Relaxed structures: I-42d ZnSiAs2(100) on Fd-3m Si(110)

2 cells of ZnSiAs2(100) on 6 of Si(110), with [001] along [001]; the film is strained by +3.0% and −0.4% in the plane and −1.1% along its normal. The learned potential PET-MAD placed the film on the substrate, for up to three pairs of terminations. DFT then relaxed up to 6 Å on each side of the interface, with the rest of the substrate held and the rest of the film rigid, and the same atoms of each slab alone.

The interface (64 As, 12 H, 176 Si and 32 Zn atoms), relaxed in r2SCAN+rVV10:
284
Lattice="0 10.862 0 -11.5209 0 0 0 0 60.48" pbc="T T F"
H -11.513 2.223 7.446
H -7.673 2.223 7.446
H -3.832 2.223 7.446
H -9.589 4.58 7.446
H -5.749 4.58 7.446
H -1.909 4.58 7.446
H -11.513 7.654 7.446
H -7.673 7.654 7.446
H -3.832 7.654 7.446
H -9.589 10.011 7.446
H -5.749 10.011 7.446
H -1.909 10.011 7.446
Si -9.593 0.02 8.662
Si -5.753 0.02 8.662
Si -1.913 0.02 8.662
Si -11.513 1.355 8.663
Si -7.672 1.355 8.663
Si -3.832 1.355 8.663
Si -9.593 5.451 8.662
Si -5.753 5.451 8.662
Si -1.913 5.451 8.662
Si -11.513 6.786 8.663
Si -7.672 6.786 8.663
Si -3.832 6.786 8.663
Si -11.515 2.723 10.562
Si -7.675 2.723 10.562
Si -3.834 2.723 10.562
Si -9.594 4.077 10.561
Si -5.754 4.077 10.561
Si -1.914 4.077 10.561
Si -11.515 8.154 10.562
Si -7.675 8.154 10.562
Si -3.834 8.154 10.562
Si -9.594 9.508 10.561
Si -5.754 9.508 10.561
Si -1.914 9.508 10.561
Si -9.599 0.004 12.476
Si -5.758 0.004 12.476
Si -1.918 0.004 12.476
Si -11.517 1.359 12.475
Si -7.677 1.359 12.475
Si -3.836 1.359 12.475
Si -9.599 5.435 12.476
Si -5.758 5.435 12.476
Si -1.918 5.435 12.476
Si -11.517 6.79 12.475
Si -7.677 6.79 12.475
Si -3.836 6.79 12.475
Si -7.681 2.716 14.389
Si -3.84 2.716 14.389
Si 0 2.716 14.389
Si -9.601 4.073 14.389
Si -5.76 4.073 14.389
Si -1.92 4.073 14.389
Si -7.681 8.146 14.389
Si -3.84 8.146 14.389
Si 0 8.146 14.389
Si -9.601 9.504 14.389
Si -5.76 9.504 14.389
Si -1.92 9.504 14.389
Si -9.601 0 16.309
Si -5.76 0 16.309
Si -1.92 0 16.309
Si -7.681 1.358 16.309
Si -3.84 1.358 16.309
Si 0 1.358 16.309
Si -9.601 5.431 16.309
Si -5.76 5.431 16.309
Si -1.92 5.431 16.309
Si -7.681 6.789 16.309
Si -3.84 6.789 16.309
Si 0 6.789 16.309
Si -7.681 2.716 18.229
Si -3.84 2.716 18.229
Si 0 2.716 18.229
Si -9.601 4.073 18.229
Si -5.76 4.073 18.229
Si -1.92 4.073 18.229
Si -7.681 8.146 18.229
Si -3.84 8.146 18.229
Si 0 8.146 18.229
Si -9.601 9.504 18.229
Si -5.76 9.504 18.229
Si -1.92 9.504 18.229
Si -9.601 0 20.15
Si -5.76 0 20.15
Si -1.92 0 20.15
Si -7.681 1.358 20.15
Si -3.84 1.358 20.15
Si 0 1.358 20.15
Si -9.601 5.431 20.15
Si -5.76 5.431 20.15
Si -1.92 5.431 20.15
Si -7.681 6.789 20.15
Si -3.84 6.789 20.15
Si 0 6.789 20.15
Si -7.681 2.716 22.07
Si -3.84 2.716 22.07
Si 0 2.716 22.07
Si -9.601 4.073 22.07
Si -5.76 4.073 22.07
Si -1.92 4.073 22.07
Si -7.681 8.146 22.07
Si -3.84 8.146 22.07
Si 0 8.146 22.07
Si -9.601 9.504 22.07
Si -5.76 9.504 22.07
Si -1.92 9.504 22.07
Si -9.601 0 23.99
Si -5.76 0 23.99
Si -1.92 0 23.99
Si -7.681 1.358 23.99
Si -3.84 1.358 23.99
Si 0 1.358 23.99
Si -9.601 5.431 23.99
Si -5.76 5.431 23.99
Si -1.92 5.431 23.99
Si -7.681 6.789 23.99
Si -3.84 6.789 23.99
Si 0 6.789 23.99
Si -7.687 2.765 25.839
Si -3.846 2.697 25.941
Si -9.645 4.04 25.855
Si -1.922 4.062 25.907
Si -7.658 8.167 25.878
Si -3.835 8.156 25.899
Si -0.018 8.157 25.871
Si -9.621 9.49 25.908
Si -5.74 9.517 25.912
Si -0.015 2.669 25.997
Si -5.742 4.084 25.954
Si -1.909 9.55 25.979
Si -7.734 1.342 27.647
Si -9.599 5.428 27.711
Si -7.653 6.69 27.699
Si -5.837 0.031 27.812
Si -1.954 5.512 27.756
Si -11.497 6.814 27.774
Si -3.885 6.837 27.832
Si -3.846 1.346 27.885
Si -9.589 10.807 27.853
Si -1.906 0.041 27.975
Si -5.733 5.33 27.985
Si -11.469 1.393 28.061
Si -7.736 8.047 29.545
Si -11.493 8.383 29.527
Si -9.352 4.121 29.623
Si -1.968 4.086 29.592
Si -3.921 8.373 29.607
Si -7.734 2.426 29.66
Si -5.937 9.594 29.778
Si -3.754 2.498 29.949
Si -5.757 3.72 29.858
Si -9.473 9.612 29.921
Si -11.425 3.011 30.007
Si -1.948 9.636 29.98
As -8.143 5.714 31
Zn -8.458 0.704 31.221
As -5.015 7.09 31.202
As -1.688 5.413 31.561
As -0.025 7.272 31.563
Zn -3.436 1.12 31.957
Si -6.423 4.226 32.073
Zn -6.208 9.102 32.184
Zn -1.06 9.537 32.334
Si -0.404 3.568 32.387
Si -9.604 6.469 32.593
Si -3.524 6.461 32.751
As -7.706 2.354 33.257
As -10.72 10.708 33.524
As -1.989 2.288 33.596
As -8.045 7.976 33.581
As -4.894 10.613 33.598
As -5.022 5.024 33.824
As -10.66 4.88 33.927
As -2.185 7.992 33.897
Si -6.418 1.107 34.856
Si -0.638 0.968 35.011
Zn -9.076 3.466 35.042
Zn -6.534 6.565 35.024
Si -9.38 9.326 34.955
Zn -3.514 3.569 35.086
Zn -0.648 6.48 35.129
Si -3.626 9.294 35.136
As -7.854 10.616 36.246
As -5.119 2.328 36.418
As -10.846 2.352 36.411
As -10.635 7.885 36.396
As -4.968 7.853 36.431
As -2.106 10.581 36.391
As -7.875 5.088 36.46
As -2.139 5.089 36.458
Zn -9.316 1.044 37.782
Zn -3.556 1.044 37.782
Si -6.436 3.759 37.784
Si -0.676 3.759 37.784
Si -9.318 6.477 37.782
Si -3.557 6.477 37.782
Zn -6.438 9.191 37.783
Zn -0.677 9.191 37.783
As -10.758 5.12 39.097
As -4.997 5.12 39.097
As -7.809 2.402 39.163
As -2.048 2.402 39.163
As -7.947 7.834 39.164
As -2.187 7.834 39.164
As -10.756 10.548 39.23
As -4.996 10.548 39.23
Si -6.437 1.046 40.546
Si -0.677 1.046 40.546
Zn -9.318 3.76 40.547
Zn -3.558 3.76 40.547
Zn -6.436 6.475 40.546
Zn -0.676 6.475 40.546
Si -9.316 9.19 40.548
Si -3.556 9.19 40.548
As -10.827 2.403 41.928
As -5.067 2.403 41.928
As -10.689 7.833 41.927
As -4.929 7.833 41.927
As -7.877 10.551 41.861
As -2.117 10.551 41.861
As -7.876 5.117 41.994
As -2.116 5.117 41.994
Zn -9.316 1.044 43.311
Zn -3.556 1.044 43.311
Si -6.436 3.759 43.312
Si -0.676 3.759 43.312
Si -9.318 6.477 43.31
Si -3.557 6.477 43.31
Zn -6.438 9.191 43.311
Zn -0.677 9.191 43.311
As -10.758 5.12 44.625
As -4.997 5.12 44.625
As -7.809 2.402 44.692
As -2.048 2.402 44.692
As -7.947 7.834 44.692
As -2.187 7.834 44.692
As -10.756 10.548 44.758
As -4.996 10.548 44.758
Si -6.437 1.046 46.074
Si -0.677 1.046 46.074
Zn -9.318 3.76 46.075
Zn -3.558 3.76 46.075
Zn -6.436 6.475 46.075
Zn -0.676 6.475 46.075
Si -9.316 9.19 46.076
Si -3.556 9.19 46.076
As -7.877 10.551 47.389
As -2.117 10.551 47.389
As -10.827 2.403 47.456
As -5.067 2.403 47.456
As -7.876 5.117 47.522
As -2.116 5.117 47.522
As -10.689 7.833 47.456
As -4.929 7.833 47.456
Zn -9.253 1.116 48.849
Zn -3.492 1.116 48.849
Zn -6.544 9.116 48.754
Zn -0.783 9.116 48.754
Si -6.415 3.81 48.858
Si -0.655 3.81 48.858
Si -9.266 6.463 48.88
Si -3.506 6.463 48.88
As -10.913 10.572 50.004
As -5.153 10.572 50.004
As -7.691 2.447 50.296
As -1.93 2.447 50.296
As -10.749 5.164 50.252
As -4.988 5.164 50.252
As -8 7.883 50.318
As -2.24 7.883 50.318
Zn -11.487 7.388 51.272
Zn -5.727 7.388 51.272
Zn -9.685 3.231 51.395
Zn -3.925 3.231 51.395
Si -9.725 9.137 51.433
Si -3.965 9.137 51.433
Si -6.491 0.837 51.612
Si -0.73 0.837 51.612
As -8.557 10.706 52.917
As -2.796 10.706 52.917
As -10.423 1.621 53.053
As -4.663 1.621 53.053

The strained slab of I-42d ZnSiAs2(100) alone (64 As, 32 Si and 32 Zn atoms), relaxed in r2SCAN+rVV10:
128
Lattice="0 10.862 0 -11.5209 0 0 0 0 35.84" pbc="T T F"
As -11.092 7.012 6.816
As -5.329 7.012 6.817
As -7.204 5.277 6.973
As -1.443 5.273 6.972
Si -9.278 6.256 8.287
Si -3.515 6.257 8.287
Si -6.046 3.674 8.438
Si -0.286 3.672 8.438
Zn -6.062 8.639 8.452
Zn -0.302 8.64 8.452
Zn -10.037 1.95 8.566
Zn -4.277 1.951 8.566
As -7.782 2.427 9.541
As -2.022 2.427 9.541
As -8.066 7.872 9.556
As -2.305 7.873 9.556
As -10.781 10.586 9.566
As -5.021 10.586 9.566
As -10.609 5.101 9.871
As -4.848 5.102 9.871
Si -6.536 0.98 10.945
Si -0.775 0.981 10.945
Zn -6.471 6.557 10.991
Zn -0.711 6.557 10.991
Si -9.342 9.255 10.969
Si -3.581 9.255 10.97
Zn -9.216 3.642 11.155
Zn -3.455 3.642 11.155
As -7.901 10.529 12.325
As -2.14 10.53 12.325
As -10.9 2.312 12.377
As -5.139 2.312 12.377
As -10.676 7.88 12.38
As -4.916 7.88 12.38
As -7.84 5.13 12.47
As -2.08 5.13 12.47
Zn -9.316 1.038 13.768
Zn -3.555 1.038 13.768
Si -6.436 3.753 13.77
Si -0.675 3.753 13.77
Si -9.317 6.471 13.768
Si -3.557 6.471 13.768
Zn -6.437 9.185 13.769
Zn -0.677 9.185 13.769
As -7.808 2.396 15.149
As -2.048 2.396 15.149
As -10.757 5.114 15.083
As -4.997 5.114 15.083
As -7.947 7.828 15.15
As -2.186 7.828 15.15
As -10.756 10.542 15.216
As -4.995 10.542 15.216
Si -6.437 1.04 16.532
Si -0.676 1.04 16.532
Zn -9.318 3.754 16.533
Zn -3.557 3.754 16.533
Zn -6.436 6.469 16.532
Zn -0.675 6.469 16.532
Si -9.316 9.184 16.534
Si -3.555 9.184 16.534
As -7.877 10.545 17.847
As -2.116 10.545 17.847
As -10.827 2.397 17.914
As -5.066 2.397 17.914
As -10.688 7.827 17.913
As -4.928 7.827 17.913
As -7.875 5.111 17.98
As -2.115 5.111 17.98
Zn -9.316 1.038 19.297
Zn -3.555 1.038 19.297
Si -6.436 3.753 19.298
Si -0.675 3.753 19.298
Si -9.317 6.471 19.296
Si -3.557 6.471 19.296
Zn -6.437 9.185 19.297
Zn -0.677 9.185 19.297
As -10.757 5.114 20.611
As -4.997 5.114 20.611
As -7.808 2.396 20.677
As -2.048 2.396 20.677
As -7.947 7.828 20.678
As -2.186 7.828 20.678
As -10.756 10.542 20.744
As -4.995 10.542 20.744
Si -6.437 1.04 22.06
Si -0.676 1.04 22.06
Zn -9.318 3.754 22.061
Zn -3.557 3.754 22.061
Zn -6.436 6.469 22.061
Zn -0.675 6.469 22.061
Si -9.316 9.184 22.062
Si -3.555 9.184 22.062
As -10.827 2.397 23.442
As -5.066 2.397 23.442
As -10.688 7.827 23.442
As -4.928 7.827 23.442
As -7.877 10.545 23.375
As -2.116 10.545 23.375
As -7.875 5.111 23.508
As -2.115 5.111 23.508
Zn -6.543 9.11 24.74
Zn -0.783 9.11 24.74
Zn -9.252 1.11 24.835
Zn -3.492 1.11 24.835
Si -6.414 3.805 24.844
Si -0.654 3.805 24.844
Si -9.266 6.457 24.866
Si -3.505 6.457 24.866
As -10.913 10.566 25.99
As -5.152 10.566 25.99
As -10.748 5.158 26.238
As -4.988 5.158 26.238
As -7.69 2.441 26.282
As -1.93 2.441 26.282
As -8 7.877 26.304
As -2.239 7.877 26.304
Zn -11.487 7.382 27.258
Zn -5.726 7.382 27.258
Zn -9.685 3.226 27.381
Zn -3.924 3.226 27.381
Si -9.725 9.131 27.419
Si -3.964 9.131 27.419
Si -6.49 0.831 27.598
Si -0.73 0.831 27.598
As -8.556 10.7 28.903
As -2.796 10.7 28.903
As -10.423 1.615 29.039
As -4.662 1.615 29.039
